Relaxed structures from a DFT study of Cl on N's site in AlN (P63mc)

They can include metastable forms and reference structures, such as a clean host or a free molecule. Learned potentials proposed many of the starting structures, and made any amorphous part.

A periodic cell (Al150ClN149, charge +2), relaxed in HSE06:
300
Lattice="15.5237 0 0 -7.7618 13.4439 0 0 0 14.9044" pbc="T T T"
Al 0.001 1.792 -0.001
Al 6.208 1.792 -0.001
Al 9.313 1.796 0
Al 12.419 1.796 0
Al -1.555 4.479 0
Al 1.551 4.469 0.007
Al 4.657 4.469 0.007
Al 7.764 4.479 0
Al -3.108 7.169 0
Al -0.012 7.164 0.014
Al 3.104 7.17 0.032
Al 6.22 7.164 0.014
Al 9.317 7.169 0
Al -4.657 9.861 -0.001
Al -1.564 9.865 0.007
Al 1.552 9.859 0.032
Al 4.657 9.859 0.032
Al 7.772 9.865 0.007
Al -0.011 12.555 0.007
Al 3.104 12.561 0.014
Al 6.22 12.555 0.007
N 0.001 1.792 1.894
N 3.104 1.791 1.894
N 6.208 1.792 1.894
N 9.313 1.794 1.895
N 12.419 1.794 1.895
N -1.553 4.481 1.895
N 1.552 4.474 1.897
N 4.657 4.474 1.897
N 7.762 4.481 1.895
N 10.866 4.482 1.894
N -3.106 7.171 1.895
N -0.008 7.166 1.901
N 3.104 7.178 1.94
N 6.216 7.166 1.901
N 9.315 7.171 1.895
N -4.657 9.861 1.894
N -1.559 9.863 1.897
N 1.558 9.856 1.94
N 4.65 9.856 1.94
N 7.768 9.863 1.897
N -6.209 12.549 1.894
N -3.106 12.549 1.894
N -0.007 12.552 1.897
N 3.104 12.556 1.901
N 6.216 12.552 1.897
Al 1.553 0.896 2.48
Al 4.656 0.896 2.48
Al 7.76 0.903 2.481
Al 10.866 0.908 2.485
Al 13.973 0.903 2.481
Al -0.005 3.581 2.481
Al 3.104 3.578 2.484
Al 6.213 3.581 2.481
Al 9.315 3.586 2.481
Al 12.417 3.586 2.481
Al -1.562 6.269 2.485
Al 1.535 6.259 2.473
Al 4.673 6.259 2.473
Al 7.771 6.269 2.485
Al 10.866 6.272 2.481
Al -3.111 8.962 2.481
Al -0.021 8.956 2.473
Al 3.104 8.963 2.528
Al 6.23 8.956 2.473
Al 9.32 8.962 2.481
Al -4.657 11.653 2.48
Al -1.559 11.655 2.484
Al 1.548 11.673 2.473
Al 4.661 11.673 2.473
Al 7.768 11.655 2.484
N 1.552 0.896 4.378
N 4.657 0.896 4.378
N 7.761 0.904 4.379
N 10.866 0.903 4.382
N 13.972 0.904 4.379
N -0.006 3.581 4.379
N 3.104 3.584 4.382
N 6.215 3.581 4.379
N 9.315 3.586 4.378
N 12.417 3.586 4.378
N -1.558 6.271 4.382
N 1.53 6.254 4.366
N 4.679 6.254 4.366
N 7.767 6.271 4.382
N 10.866 6.272 4.378
N -3.112 8.96 4.379
N -0.029 8.954 4.366
N 6.237 8.954 4.366
N 9.32 8.96 4.379
N -4.657 11.652 4.378
N -1.554 11.653 4.382
N 1.546 11.681 4.366
N 4.663 11.681 4.366
N 7.763 11.653 4.382
N 3.104 8.963 4.519
Al 3.104 7.072 4.898
Al 1.467 9.908 4.898
Al 4.742 9.908 4.898
Al 0.001 1.792 4.962
Al 3.104 1.788 4.964
Al 6.207 1.792 4.962
Al 9.313 1.799 4.964
Al 12.419 1.799 4.964
Al -1.558 4.478 4.964
Al 1.543 4.461 4.962
Al 4.666 4.461 4.962
Al 7.766 4.478 4.964
Al 10.866 4.482 4.963
Al -3.11 7.168 4.964
Al -0.013 7.163 4.96
Al 6.222 7.163 4.96
Al 9.319 7.168 4.964
Al -4.657 9.861 4.962
Al -1.575 9.862 4.962
Al 7.784 9.862 4.962
Al -6.206 12.55 4.964
Al -3.109 12.55 4.964
Al -0.014 12.566 4.962
Al 3.104 12.563 4.96
Al 6.223 12.566 4.962
N 3.104 7.127 6.805
Al 3.104 8.963 6.777
N 1.514 9.881 6.805
N 4.694 9.881 6.805
N 0.002 1.792 6.859
N 3.104 1.791 6.863
N 6.207 1.792 6.859
N 9.315 1.793 6.863
N 12.418 1.793 6.863
N -1.553 4.482 6.863
N 1.55 4.475 6.863
N 4.659 4.475 6.863
N 7.762 4.482 6.863
N 10.866 4.482 6.861
N -3.105 7.17 6.863
N 0.004 7.173 6.865
N 6.205 7.173 6.865
N 9.314 7.17 6.863
N -4.657 9.861 6.859
N -1.559 9.861 6.863
N 7.768 9.861 6.863
N -6.208 12.549 6.863
N -3.106 12.549 6.863
N 3.104 12.543 6.865
N -0.005 12.553 6.863
N 6.214 12.553 6.863
Al 1.552 0.897 7.446
Al 4.657 0.897 7.446
Al 7.76 0.906 7.441
Al 10.866 0.903 7.447
Al 13.973 0.906 7.441
Al -0.007 3.579 7.441
Al 3.104 3.578 7.444
Al 6.216 3.579 7.441
Al 9.317 3.587 7.446
Al 12.416 3.587 7.446
Al -1.558 6.271 7.447
Al 1.545 6.261 7.43
Al 4.664 6.261 7.43
Al 7.767 6.271 7.447
Al 10.866 6.271 7.446
Al -3.114 8.96 7.441
Al -0.015 8.964 7.43
Al 6.224 8.964 7.43
Al 9.323 8.96 7.441
Al -4.657 11.652 7.446
Al -1.559 11.655 7.444
Al 1.544 11.664 7.43
Al 4.665 11.664 7.43
Al 7.768 11.655 7.444
N 1.551 0.897 9.346
N 4.658 0.897 9.346
N 7.761 0.914 9.341
N 10.866 0.895 9.348
N 13.972 0.914 9.341
N -0.015 3.576 9.341
N 3.104 3.587 9.35
N 6.224 3.576 9.341
N 9.317 3.587 9.345
N 12.415 3.587 9.345
N 1.534 6.243 9.343
N 4.675 6.243 9.343
N -1.552 6.275 9.348
N 7.76 6.275 9.348
N 10.866 6.27 9.345
N -3.121 8.955 9.341
N -0.036 8.963 9.343
Cl 3.104 8.963 9.253
N 6.245 8.963 9.343
N 9.33 8.955 9.341
N -4.657 11.65 9.346
N -1.552 11.651 9.35
N 1.534 11.683 9.343
N 4.675 11.683 9.343
N 7.76 11.651 9.35
Al 0 1.792 9.933
Al 3.104 1.785 9.933
Al 6.208 1.792 9.933
Al 9.316 1.802 9.933
Al 12.417 1.802 9.933
Al 1.523 4.431 9.933
Al 4.686 4.431 9.933
Al -1.562 4.479 9.933
Al 7.77 4.479 9.933
Al 10.866 4.482 9.933
Al -3.112 7.164 9.933
Al -0.016 7.162 9.949
Al 6.225 7.162 9.949
Al 9.321 7.164 9.933
Al -4.657 9.86 9.933
Al -1.611 9.86 9.933
Al 7.82 9.86 9.933
Al -6.203 12.552 9.933
Al -3.112 12.552 9.933
Al -0.03 12.598 9.933
Al 3.104 12.566 9.949
Al 6.239 12.598 9.933
Al 3.104 6.821 10.063
Al 1.25 10.034 10.063
Al 4.959 10.034 10.063
N 0 1.792 11.829
N 3.104 1.793 11.829
N 6.208 1.792 11.829
N 9.313 1.792 11.829
N 12.419 1.792 11.829
N -1.552 4.482 11.829
N 1.552 4.486 11.831
N 4.657 4.486 11.831
N 7.761 4.482 11.829
N 10.866 4.482 11.83
N -3.105 7.171 11.829
N 0.004 7.173 11.843
N 6.205 7.173 11.843
N 9.314 7.171 11.829
N -4.657 9.86 11.829
N -1.549 9.857 11.831
N 7.758 9.857 11.831
N -6.21 12.548 11.829
N -3.105 12.548 11.829
N 0.003 12.546 11.831
N 3.104 12.544 11.843
N 6.206 12.546 11.831
N 3.104 7.157 11.866
N 1.54 9.866 11.866
N 4.668 9.866 11.866
Al 1.553 0.896 12.419
Al 4.656 0.896 12.419
Al 7.761 0.904 12.422
Al 10.866 0.908 12.422
Al 13.972 0.904 12.422
Al -0.006 3.581 12.422
Al 3.104 3.579 12.422
Al 6.215 3.581 12.422
Al 9.316 3.586 12.419
Al 12.417 3.586 12.419
Al -1.562 6.269 12.422
Al 7.771 6.269 12.422
Al 10.866 6.272 12.419
Al -3.112 8.96 12.422
Al 9.321 8.96 12.422
Al -4.657 11.653 12.419
Al -1.558 11.655 12.422
Al 7.767 11.655 12.422
Al 1.528 6.259 12.464
Al 4.68 6.259 12.464
Al -0.025 8.95 12.464
Al 3.104 8.963 12.451
Al 6.234 8.95 12.464
Al 1.551 11.68 12.464
Al 4.658 11.68 12.464
N 1.552 0.897 14.314
N 4.657 0.897 14.314
N 7.762 0.897 14.315
N 10.866 0.898 14.316
N 13.97 0.897 14.315
N -0.001 3.586 14.315
N 3.104 3.585 14.315
N 6.209 3.586 14.315
N 9.314 3.585 14.314
N 12.419 3.585 14.314
N -1.554 6.274 14.316
N 1.553 6.275 14.345
N 4.656 6.275 14.345
N 7.762 6.274 14.316
N 10.866 6.274 14.314
N -3.105 8.963 14.315
N 0.001 8.964 14.345
N 3.104 8.963 14.335
N 6.208 8.964 14.345
N 9.314 8.963 14.315
N -4.657 11.652 14.314
N -1.553 11.652 14.315
N 1.552 11.65 14.345
N 4.657 11.65 14.345
N 7.762 11.652 14.315
Al 3.104 1.789 14.903
Al 10.866 4.482 14.902
Al -6.207 12.55 14.903
Al -3.108 12.55 14.903

A periodic cell (Al150ClN149, charge +1, net moment 1 μB), relaxed in HSE06:
300
Lattice="15.5237 0 0 -7.7618 13.4439 0 0 0 14.9044" pbc="T T T"
Al -0.003 1.805 0.01
Al -3.096 7.162 0.01
Al -4.653 9.859 0
Al 7.768 9.863 -0.001
Al -6.208 12.552 0
N -1.624 4.44 1.844
N 1.591 4.423 1.841
Cl 3.055 7.142 1.835
N -0.031 7.233 1.841
N -0.005 1.814 1.908
N 3.112 1.787 1.896
N 6.21 1.775 1.89
N 9.308 1.79 1.895
N 12.407 1.778 1.893
N 4.687 4.45 1.889
N 7.759 4.482 1.899
N 10.848 4.479 1.893
N -3.089 7.156 1.908
N 6.245 7.172 1.893
N 9.335 7.176 1.893
N -4.652 9.858 1.897
N -1.554 9.869 1.896
N 1.54 9.902 1.889
N 4.676 9.889 1.893
N 7.763 9.86 1.899
N -3.108 12.546 1.895
N 3.103 12.546 1.899
N -6.208 12.553 1.897
N -0.015 12.558 1.89
N 6.225 12.564 1.893
Al 1.544 0.908 2.482
Al 4.654 0.887 2.483
Al 7.76 0.896 2.483
Al 10.862 0.899 2.484
Al 13.976 0.914 2.483
Al 6.238 3.539 2.483
Al -0.04 3.632 2.51
Al 3.109 3.569 2.486
Al 9.314 3.58 2.484
Al 12.391 3.569 2.474
Al -1.532 6.217 2.51
Al 7.819 6.273 2.482
Al 10.884 6.269 2.483
Al -3.099 8.95 2.482
Al -0.012 8.975 2.486
Al 6.225 8.972 2.496
Al 9.325 8.967 2.483
Al -4.658 11.652 2.481
Al -1.563 11.654 2.483
Al 1.526 11.7 2.483
Al 4.684 11.702 2.482
Al 7.77 11.659 2.483
Al 4.934 6.112 2.599
Al 3.103 9.284 2.599
Al 1.052 5.985 2.679
N 1.552 0.891 4.382
N 4.657 0.896 4.381
N 7.76 0.896 4.379
N 10.862 0.894 4.38
N 13.965 0.889 4.382
N -0.004 3.555 4.428
N 3.102 3.589 4.389
N 6.205 3.585 4.382
N 9.31 3.583 4.38
N 12.414 3.583 4.376
N -1.581 6.286 4.428
N 4.675 6.269 4.412
N 7.758 6.275 4.38
N 10.857 6.272 4.382
N -3.11 8.966 4.382
N 0.002 8.96 4.389
N 3.108 8.981 4.412
N 6.206 8.961 4.392
N 9.312 8.962 4.38
N 1.55 11.649 4.382
N 4.656 11.648 4.38
N -4.658 11.651 4.379
N -1.553 11.652 4.381
N 7.76 11.651 4.38
N 1.558 6.278 4.453
Al -0.004 1.772 4.98
Al 3.101 1.785 4.968
Al 6.208 1.785 4.971
Al 9.312 1.792 4.968
Al 12.418 1.793 4.967
Al -1.555 4.481 4.974
Al 1.541 4.458 5.014
Al 4.653 4.456 5.005
Al 7.764 4.479 4.97
Al 10.866 4.481 4.967
Al -3.125 7.178 4.98
Al -0.026 7.173 5.014
Al 3.107 7.172 4.998
Al 6.233 7.181 5.008
Al 9.317 7.172 4.97
Al -4.658 9.862 4.966
Al -1.562 9.86 4.968
Al 1.528 9.869 5.005
Al 4.678 9.874 5.008
Al 7.77 9.864 4.971
Al -6.208 12.546 4.966
Al -3.108 12.546 4.967
Al -0.008 12.55 4.971
Al 3.103 12.552 4.97
Al 6.212 12.55 4.97
N -0.002 1.779 6.877
N 3.104 1.79 6.865
N 6.208 1.792 6.865
N 9.311 1.791 6.864
N 12.416 1.79 6.864
N -1.559 4.478 6.873
N 1.553 4.478 6.9
N 4.657 4.483 6.889
N 7.76 4.482 6.864
N 10.862 4.481 6.864
N -3.118 7.177 6.877
N -0.003 7.173 6.9
N 3.113 7.175 6.887
N 6.21 7.171 6.89
N 9.309 7.171 6.865
N -4.661 9.861 6.864
N -1.556 9.86 6.865
N 1.553 9.859 6.889
N 4.657 9.86 6.89
N 7.761 9.859 6.866
N -6.21 12.544 6.864
N -3.107 12.547 6.864
N -0.002 12.547 6.865
N 3.104 12.547 6.864
N 6.208 12.543 6.865
Al 1.552 0.89 7.454
Al 4.656 0.893 7.451
Al 7.761 0.896 7.451
Al 10.865 0.898 7.45
Al 13.967 0.893 7.454
Al -0.012 3.573 7.451
Al 3.104 3.572 7.464
Al 6.217 3.579 7.457
Al 9.314 3.583 7.45
Al 12.413 3.582 7.451
Al -1.569 6.27 7.451
Al 1.553 6.275 7.47
Al 4.658 6.274 7.48
Al 7.77 6.269 7.46
Al 10.861 6.273 7.454
Al -3.111 8.966 7.454
Al -0.012 8.969 7.464
Al 3.105 8.964 7.48
Al 6.219 8.968 7.466
Al 9.316 8.964 7.454
Al -4.659 11.651 7.452
Al -1.557 11.653 7.451
Al 1.55 11.661 7.457
Al 4.657 11.662 7.46
Al 7.763 11.653 7.454
N 1.552 0.892 9.349
N 4.658 0.894 9.347
N 7.761 0.896 9.347
N 10.863 0.896 9.346
N 13.967 0.894 9.348
N -0.008 3.579 9.345
N 6.216 3.581 9.348
N 9.312 3.583 9.346
N 12.412 3.582 9.347
N -1.562 6.271 9.345
N 10.862 6.272 9.348
N -3.108 8.965 9.349
N -4.659 11.651 9.349
N -1.554 11.654 9.347
N 1.551 11.66 9.348
N 3.107 3.575 9.352
N 1.559 6.278 9.379
N 4.654 6.277 9.385
N 7.767 6.271 9.351
N -0.008 8.971 9.352
N 3.106 8.96 9.385
N 6.216 8.967 9.355
N 9.314 8.963 9.351
N 4.656 11.658 9.351
N 7.761 11.652 9.351
Al -0.003 1.786 9.93
Al 3.104 1.781 9.936
Al 6.209 1.787 9.933
Al 9.313 1.793 9.932
Al 12.416 1.791 9.931
Al -1.56 4.478 9.927
Al 1.547 4.462 9.916
Al 4.662 4.463 9.924
Al 7.766 4.478 9.936
Al 10.863 4.481 9.931
Al -3.112 7.172 9.93
Al -0.02 7.176 9.916
Al 6.227 7.176 9.929
Al 9.319 7.171 9.938
Al -4.658 9.861 9.938
Al -1.563 9.865 9.936
Al 1.538 9.873 9.924
Al 4.671 9.872 9.929
Al 7.77 9.864 9.94
Al -6.209 12.547 9.938
Al -3.107 12.547 9.935
Al -0.005 12.551 9.933
Al 3.103 12.554 9.936
Al 6.212 12.552 9.938
Al 3.104 7.171 9.968
N -0.001 1.785 11.825
N 3.104 1.783 11.83
N 6.209 1.786 11.83
N 9.313 1.792 11.83
N 12.417 1.788 11.826
N -1.557 4.479 11.823
N 1.548 4.456 11.806
N 4.666 4.459 11.814
N 7.762 4.481 11.833
N 10.861 4.483 11.826
N -3.112 7.173 11.825
N -0.025 7.18 11.806
N 6.235 7.179 11.822
N 9.32 7.173 11.835
N -4.657 9.86 11.835
N -1.561 9.864 11.83
N 1.537 9.879 11.814
N 4.677 9.877 11.822
N 7.767 9.862 11.837
N -6.209 12.548 11.835
N -3.107 12.547 11.832
N 3.104 12.549 11.833
N -0.006 12.551 11.83
N 6.214 12.552 11.835
N 3.108 7.172 11.937
Al 1.481 6.233 12.345
Al 1.549 0.895 12.421
Al 4.655 0.891 12.418
Al 7.762 0.897 12.415
Al 10.866 0.9 12.417
Al 13.971 0.901 12.419
Al -0.012 3.571 12.406
Al 3.106 3.571 12.401
Al 6.22 3.57 12.414
Al 9.317 3.583 12.417
Al 12.411 3.581 12.404
Al 4.726 6.234 12.355
Al -1.571 6.271 12.406
Al 7.781 6.271 12.417
Al 10.87 6.272 12.419
Al -3.108 8.961 12.421
Al -0.012 8.971 12.401
Al 3.104 9.043 12.355
Al 6.221 8.97 12.415
Al 9.319 8.965 12.421
Al -4.658 11.652 12.421
Al -1.558 11.653 12.418
Al 1.544 11.669 12.414
Al 4.664 11.67 12.417
Al 7.766 11.656 12.421
N 1.516 6.254 14.24
N 1.549 0.901 14.32
N 4.656 0.895 14.315
N 7.762 0.897 14.312
N 10.863 0.896 14.314
N 13.972 0.903 14.316
N -0.005 3.585 14.297
N 3.116 3.584 14.294
N 6.215 3.58 14.313
N 9.312 3.583 14.314
N 12.402 3.576 14.292
N -1.555 6.27 14.297
N 4.692 6.255 14.263
N 7.769 6.273 14.318
N 10.872 6.272 14.316
Al 3.099 7.167 14.314
N -3.103 8.958 14.32
N 0.004 8.974 14.294
N 3.105 9.003 14.263
N 6.207 8.962 14.32
N 9.315 8.963 14.319
N -4.659 11.651 14.318
N -1.555 11.652 14.315
N 1.55 11.66 14.313
N 4.66 11.659 14.318
N 7.762 11.652 14.319
Al 3.104 1.791 14.901
Al 6.209 1.784 14.895
Al 9.313 1.792 14.899
Al 12.416 1.794 14.899
Al -1.572 4.471 14.877
Al 1.554 4.467 14.873
Al 4.663 4.466 14.883
Al 7.767 4.477 14.899
Al 10.866 4.479 14.899
Al -0.012 7.18 14.873
Al 6.224 7.17 14.886
Al 9.328 7.172 14.899
Al -1.554 9.86 14.901
Al 1.541 9.872 14.883
Al 4.664 9.872 14.886
Al -3.108 12.546 14.902
Al -0.008 12.552 14.895
Al 3.103 12.555 14.899
Al 6.217 12.56 14.899

A periodic cell (Al150ClN149), relaxed in HSE06:
300
Lattice="15.5237 0 0 -7.7618 13.4439 0 0 0 14.9044" pbc="T T T"
Al -0.001 1.792 0.003
Al 3.101 1.79 0.005
Al 12.422 1.79 0.005
Al -1.549 4.479 0.005
Al 1.548 4.479 0.005
Al -0.001 7.17 0.006
Al -1.551 9.86 0.004
Al 1.55 9.859 0.004
Al -3.105 12.547 0.006
Al -0.001 12.546 0.004
Al 3.104 12.547 0.006
Al -6.21 12.552 0.005
Al 6.209 12.552 0.005
Al 7.762 6.274 1.547
N 7.761 4.391 1.693
N 6.13 7.215 1.692
N 9.393 7.216 1.692
N -0.001 1.792 1.9
N 3.105 1.796 1.902
N 6.205 1.794 1.897
N 9.317 1.794 1.897
N 12.418 1.796 1.902
N -1.556 4.48 1.902
N 1.555 4.48 1.902
N 4.672 4.49 1.883
N 10.851 4.49 1.884
N -3.105 7.166 1.897
N 0 7.169 1.902
N 3.104 7.166 1.897
N 7.761 9.841 1.884
N -4.661 9.861 1.897
N -1.554 9.858 1.9
N 1.553 9.858 1.9
N 4.66 9.861 1.897
N -6.213 12.545 1.902
N -3.106 12.548 1.902
N -0.001 12.549 1.9
N 3.105 12.548 1.902
N 6.212 12.545 1.902
Al 1.551 0.896 2.486
Al 4.657 0.899 2.486
Al 7.761 0.9 2.484
Al 10.866 0.899 2.487
Al 13.971 0.896 2.486
Al -0.001 3.584 2.486
Al 3.117 3.592 2.484
Al 6.234 3.598 2.465
Al 9.288 3.598 2.466
Al 12.405 3.592 2.484
Al -1.555 6.273 2.486
Al 1.554 6.273 2.486
Al 4.681 6.289 2.465
Al 10.842 6.289 2.465
Al 6.208 8.934 2.465
Al 9.315 8.934 2.465
Al -3.108 8.961 2.483
Al 0 8.962 2.486
Al 3.107 8.961 2.483
Al -4.66 11.65 2.486
Al 4.659 11.65 2.486
Al 7.761 11.636 2.484
Al -1.553 11.652 2.486
Al 1.552 11.651 2.486
Cl 7.763 6.275 3.667
N 1.552 0.896 4.382
N 4.659 0.901 4.382
N 7.761 0.9 4.384
N 10.863 0.901 4.382
N 13.97 0.896 4.382
N -0.001 3.585 4.382
N 3.123 3.596 4.385
N 6.243 3.61 4.389
N 9.279 3.61 4.39
N 12.4 3.596 4.385
N -1.558 6.274 4.382
N 1.557 6.274 4.382
N 4.695 6.291 4.389
N 10.828 6.291 4.389
N 6.213 8.92 4.39
N 9.31 8.921 4.389
N -3.109 8.96 4.384
N 0 8.962 4.382
N 3.108 8.96 4.384
N -4.66 11.646 4.382
N 4.659 11.646 4.382
N 7.761 11.63 4.385
N -1.553 11.651 4.382
N 1.552 11.651 4.382
Al -0.001 1.792 4.967
Al 3.107 1.797 4.966
Al 6.211 1.802 4.97
Al 9.311 1.802 4.97
Al 12.416 1.797 4.966
Al -1.558 4.481 4.966
Al 1.557 4.481 4.966
Al 4.682 4.496 4.984
Al 10.841 4.495 4.984
Al -3.114 7.167 4.97
Al 0 7.169 4.965
Al 3.113 7.167 4.97
Al 7.761 9.83 4.984
Al -4.665 9.852 4.97
Al -1.554 9.858 4.968
Al 1.553 9.858 4.968
Al 4.664 9.852 4.97
Al -6.213 12.543 4.966
Al -3.106 12.548 4.965
Al -0.001 12.549 4.968
Al 3.105 12.548 4.965
Al 6.211 12.543 4.966
Al 7.76 4.459 5.168
Al 6.188 7.18 5.167
Al 9.335 7.182 5.165
N -0.001 1.792 6.864
N 3.102 1.791 6.863
N 6.197 1.779 6.87
N 9.325 1.779 6.87
N 12.421 1.791 6.863
N -1.551 4.479 6.863
N 1.549 4.479 6.863
N 4.659 4.482 6.89
N 10.864 4.482 6.89
N -3.089 7.166 6.87
N -0.001 7.171 6.861
N 3.087 7.166 6.87
N -4.653 9.875 6.87
N -1.552 9.859 6.864
N 1.551 9.859 6.864
N 4.651 9.875 6.87
N 7.761 9.856 6.89
N -3.104 12.547 6.861
N -0.001 12.547 6.864
N 3.103 12.547 6.861
N -6.21 12.55 6.863
N 6.209 12.55 6.863
N 7.761 4.366 7.033
N 6.11 7.227 7.032
N 9.412 7.227 7.03
Al 7.761 6.273 7.307
Al 1.55 0.897 7.45
Al 4.65 0.888 7.449
Al 7.761 0.896 7.449
Al 10.873 0.888 7.449
Al 13.972 0.897 7.45
Al -0.001 3.583 7.45
Al -1.543 6.272 7.449
Al 1.542 6.272 7.449
Al -3.105 8.962 7.449
Al -0.001 8.963 7.449
Al 3.104 8.962 7.449
Al -4.654 11.661 7.449
Al -1.553 11.651 7.449
Al 1.552 11.651 7.449
Al 4.653 11.661 7.449
Al 6.182 3.548 7.518
Al 9.341 3.548 7.518
Al 3.097 3.581 7.45
Al 12.425 3.581 7.45
Al 4.611 6.269 7.518
Al 10.911 6.269 7.517
Al 6.19 9.004 7.518
Al 9.332 9.004 7.517
Al 7.761 11.659 7.45
N 1.55 0.897 9.348
N 4.65 0.891 9.347
N 7.761 0.89 9.346
N 10.872 0.891 9.347
N 13.973 0.897 9.348
N -0.001 3.583 9.348
N 3.09 3.577 9.346
N 12.432 3.577 9.346
N -1.545 6.271 9.347
N 1.544 6.271 9.347
N 7.761 6.274 9.327
N -3.1 8.965 9.346
N -0.001 8.962 9.348
N 3.099 8.965 9.346
N -4.656 11.659 9.347
N -1.553 11.651 9.348
N 1.552 11.651 9.348
N 4.655 11.659 9.347
N 7.761 11.667 9.346
N 6.187 3.568 9.403
N 9.336 3.568 9.403
N 4.631 6.263 9.403
N 10.891 6.263 9.402
N 6.205 8.99 9.403
N 9.317 8.989 9.402
Al -0.001 1.792 9.935
Al 3.101 1.788 9.935
Al 6.205 1.77 9.941
Al 9.317 1.77 9.941
Al 12.422 1.788 9.935
Al -1.548 4.48 9.935
Al 1.547 4.48 9.935
Al 4.633 4.467 9.946
Al 7.761 4.491 9.908
Al 10.89 4.467 9.946
Al -3.085 7.178 9.941
Al -0.001 7.171 9.936
Al 3.084 7.178 9.941
Al 6.217 7.165 9.908
Al 9.305 7.165 9.908
Al -4.641 9.872 9.941
Al -1.55 9.861 9.934
Al 1.548 9.861 9.934
Al 4.639 9.872 9.941
Al 7.761 9.886 9.946
Al -3.105 12.547 9.936
Al -0.001 12.544 9.934
Al 3.103 12.547 9.936
Al -6.208 12.552 9.935
Al 6.207 12.552 9.935
N -0.001 1.792 11.835
N 3.102 1.788 11.834
N 6.208 1.767 11.829
N 9.315 1.767 11.829
N 12.42 1.788 11.834
N -1.549 4.481 11.834
N 1.548 4.481 11.834
N 4.634 4.468 11.826
N 7.761 4.481 11.847
N 10.888 4.468 11.826
N -3.083 7.182 11.828
N -0.001 7.172 11.833
N 3.082 7.182 11.828
N 6.209 7.17 11.847
N 9.314 7.17 11.847
N -4.636 9.872 11.828
N -1.548 9.861 11.834
N 1.547 9.861 11.834
N 4.635 9.872 11.828
N 7.761 9.884 11.826
N -3.103 12.546 11.833
N -0.001 12.542 11.834
N 3.102 12.546 11.833
N -6.208 12.551 11.834
N 6.206 12.551 11.834
Al 1.551 0.897 12.423
Al 4.652 0.889 12.422
Al 7.761 0.886 12.422
Al 10.87 0.889 12.422
Al 13.972 0.897 12.423
Al -0.001 3.584 12.423
Al 3.092 3.578 12.424
Al 6.186 3.564 12.366
Al 9.337 3.564 12.366
Al 12.431 3.578 12.424
Al -1.545 6.273 12.422
Al 1.544 6.273 12.422
Al 4.627 6.264 12.366
Al 7.761 6.274 12.405
Al 10.896 6.264 12.366
Al -3.097 8.967 12.422
Al -0.001 8.963 12.421
Al 3.096 8.967 12.422
Al 6.203 8.993 12.366
Al 9.32 8.993 12.366
Al -4.654 11.658 12.422
Al -1.552 11.651 12.421
Al 1.551 11.651 12.421
Al 4.653 11.658 12.422
Al 7.761 11.666 12.424
N 6.166 3.55 14.25
N 9.356 3.55 14.25
N 4.605 6.254 14.25
N 10.918 6.254 14.25
N 6.2 9.017 14.25
N 9.323 9.017 14.25
N 1.55 0.897 14.321
N 4.649 0.889 14.32
N 7.761 0.895 14.321
N 10.874 0.889 14.32
N 13.972 0.897 14.321
N -0.001 3.583 14.321
N 3.094 3.579 14.32
N 12.429 3.579 14.32
N -1.543 6.27 14.32
N 1.542 6.27 14.32
N -3.105 8.963 14.321
N -0.001 8.962 14.321
N 3.104 8.963 14.321
N -4.655 11.662 14.32
N -1.553 11.651 14.321
N 1.552 11.651 14.321
N 4.654 11.661 14.32
N 7.761 11.663 14.32
N 7.761 6.274 14.395
Al 7.761 4.34 14.74
Al 6.087 7.24 14.74
Al 9.436 7.24 14.739
Al 6.198 1.779 14.901
Al 9.325 1.779 14.901
Al 4.649 4.477 14.881
Al 10.873 4.477 14.881
Al -3.088 7.167 14.901
Al 3.087 7.167 14.901
Al -4.652 9.875 14.901
Al 4.651 9.875 14.901
Al 7.761 9.867 14.881
